Relaxed structures: I41/amd Sn(110) on Fd-3m C(110)

4 cells of Sn(110) on 6 of C(110), with [1-1-1] along [1-1-2]; the film is strained by +3.8% and −1.6% in the plane and −0.5% along its normal. The learned potential PET-MAD placed the film on the substrate, for up to three pairs of terminations. DFT then relaxed up to 6 Å on each side of the interface, with the rest of the substrate held and the rest of the film rigid, and the same atoms of each slab alone.

The interface (C132H12Sn24), relaxed in r2SCAN+rVV10:
168
Lattice="2.5165 3.5588 0 -10.0658 7.1176 0 0 0 40.32" pbc="T T F"
H -0.001 1.197 7.403
H -3.775 3.25 7.403
H -1.259 3.25 7.403
H 1.258 3.25 7.403
H -5.034 4.755 7.403
H -2.518 4.755 7.403
H -0.001 4.755 7.403
H -8.808 6.809 7.403
H -6.292 6.809 7.403
H -3.775 6.809 7.403
H -7.551 8.314 7.403
H -5.034 8.314 7.403
C -2.517 1.797 8.314
C 0 1.797 8.314
C -1.258 2.65 8.315
C 1.258 2.65 8.315
C -7.55 5.356 8.314
C -5.033 5.356 8.314
C -2.517 5.356 8.314
C -6.291 6.209 8.315
C -3.775 6.209 8.315
C -1.258 6.209 8.315
C -7.55 8.915 8.314
C -6.291 9.768 8.315
C 0 0.886 9.543
C -3.775 3.561 9.543
C -1.259 3.561 9.543
C 1.258 3.561 9.543
C -5.033 4.444 9.543
C -2.517 4.444 9.543
C 0 4.444 9.543
C -8.808 7.12 9.543
C -6.292 7.12 9.543
C -3.775 7.12 9.543
C -7.55 8.003 9.543
C -5.033 8.003 9.543
C 0 1.778 10.799
C -1.259 2.669 10.799
C 1.258 2.669 10.799
C -5.033 5.337 10.799
C -2.516 5.337 10.799
C 0 5.337 10.799
C -6.292 6.227 10.799
C -3.775 6.227 10.799
C -1.259 6.227 10.799
C -7.549 8.896 10.799
C -5.033 8.896 10.799
C -6.292 9.786 10.799
C 0 0.89 12.053
C -3.775 3.559 12.053
C -1.258 3.559 12.053
C 1.258 3.559 12.053
C -5.033 4.449 12.053
C -2.517 4.449 12.053
C 0 4.449 12.053
C -8.808 7.118 12.053
C -6.291 7.118 12.053
C -3.775 7.118 12.053
C -7.549 8.007 12.053
C -5.033 8.007 12.053
C -2.516 1.779 13.311
C 0 1.779 13.311
C -3.775 2.669 13.311
C -1.258 2.669 13.311
C 1.258 2.669 13.311
C -7.549 5.338 13.311
C -5.033 5.338 13.311
C -2.517 5.338 13.311
C -8.808 6.228 13.311
C -6.291 6.228 13.311
C -3.775 6.228 13.311
C -7.549 8.897 13.311
C 0 0.89 14.57
C -3.775 3.559 14.57
C -1.258 3.559 14.57
C 1.258 3.559 14.57
C -5.033 4.449 14.57
C -2.517 4.449 14.57
C 0 4.449 14.57
C -8.808 7.118 14.57
C -6.291 7.118 14.57
C -3.775 7.118 14.57
C -7.549 8.007 14.57
C -5.033 8.007 14.57
C -2.516 1.779 15.828
C 0 1.779 15.828
C -3.775 2.669 15.828
C -1.258 2.669 15.828
C 1.258 2.669 15.828
C -7.549 5.338 15.828
C -5.033 5.338 15.828
C -2.517 5.338 15.828
C -8.808 6.228 15.828
C -6.291 6.228 15.828
C -3.775 6.228 15.828
C -7.549 8.897 15.828
C 0 0.89 17.086
C -3.775 3.559 17.086
C -1.258 3.559 17.086
C 1.258 3.559 17.086
C -5.033 4.449 17.086
C -2.517 4.449 17.086
C 0 4.449 17.086
C -8.808 7.118 17.086
C -6.291 7.118 17.086
C -3.775 7.118 17.086
C -7.549 8.007 17.086
C -5.033 8.007 17.086
C -2.514 1.78 18.349
C 0.001 1.782 18.347
C -1.253 2.662 18.342
C -5.035 5.343 18.342
C -2.515 5.343 18.34
C -6.29 6.222 18.344
C -1.257 6.226 18.338
C -7.55 8.901 18.337
C -5.034 8.894 18.349
C -6.292 9.783 18.341
C 1.257 2.673 18.353
C -3.776 6.229 18.35
C 0.003 0.892 19.609
C -1.258 3.55 19.606
C -3.777 3.581 19.591
C 1.263 3.573 19.634
C -2.511 4.424 19.591
C -0.006 4.441 19.625
C -5.029 4.459 19.603
C -8.81 7.135 19.596
C -6.295 7.111 19.602
C -3.768 7.134 19.627
C -7.549 7.983 19.588
C -5.04 7.997 19.633
C -2.495 5.348 20.793
C -3.742 6.174 20.848
C -1.274 6.218 20.793
C -7.534 8.905 20.793
C -6.314 9.776 20.809
C -2.538 1.842 20.858
C 0.008 1.825 20.858
C -1.26 2.63 20.865
C 1.286 2.607 20.857
C -7.584 5.39 20.859
C -5.024 5.392 20.85
C -6.303 6.179 20.857
Sn -4.977 3.836 22.421
Sn -1.166 4.207 22.449
Sn -6.393 7.705 22.448
Sn -0.003 0.257 22.461
Sn -3.93 5.856 24.463
Sn 0.972 2.228 24.644
Sn -7.326 5.523 24.576
Sn -2.397 2.788 24.78
Sn -2.089 5.224 26.697
Sn -8.5 7.213 26.701
Sn 1.095 4.341 26.754
Sn -5.447 6.387 26.884
Sn -0.272 2.686 28.805
Sn -3.418 3.576 28.805
Sn -4.047 8.024 28.805
Sn -7.193 8.914 28.805
Sn 0.045 0.459 30.871
Sn -0.584 4.907 30.871
Sn -3.73 5.797 30.871
Sn -6.876 6.687 30.871
Sn 1.303 2.235 32.881
Sn -1.843 3.125 32.881
Sn -4.988 4.015 32.881
Sn -5.618 8.463 32.881

The strained slab of I41/amd Sn(110) alone (Sn24), relaxed in r2SCAN+rVV10:
24
Lattice="2.5165 3.5588 0 -10.0658 7.1176 0 0 0 24" pbc="T T F"
Sn -0.523 0.903 6.914
Sn -1.158 5.356 6.919
Sn -4.298 6.242 6.915
Sn -7.45 7.136 6.918
Sn 1.44 2.256 8.816
Sn -1.702 3.141 8.812
Sn -4.851 4.035 8.816
Sn -5.477 8.479 8.812
Sn 0.605 4.531 10.94
Sn -2.536 5.417 10.937
Sn -5.686 6.311 10.94
Sn -8.828 7.196 10.937
Sn -0.341 2.552 13.01
Sn -3.486 3.442 13.01
Sn -4.116 7.89 13.01
Sn -7.261 8.78 13.01
Sn -0.024 0.325 15.077
Sn -0.653 4.774 15.077
Sn -3.799 5.663 15.077
Sn -6.944 6.553 15.077
Sn 1.234 2.102 17.087
Sn -1.911 2.991 17.087
Sn -5.057 3.881 17.087
Sn -5.686 8.329 17.087
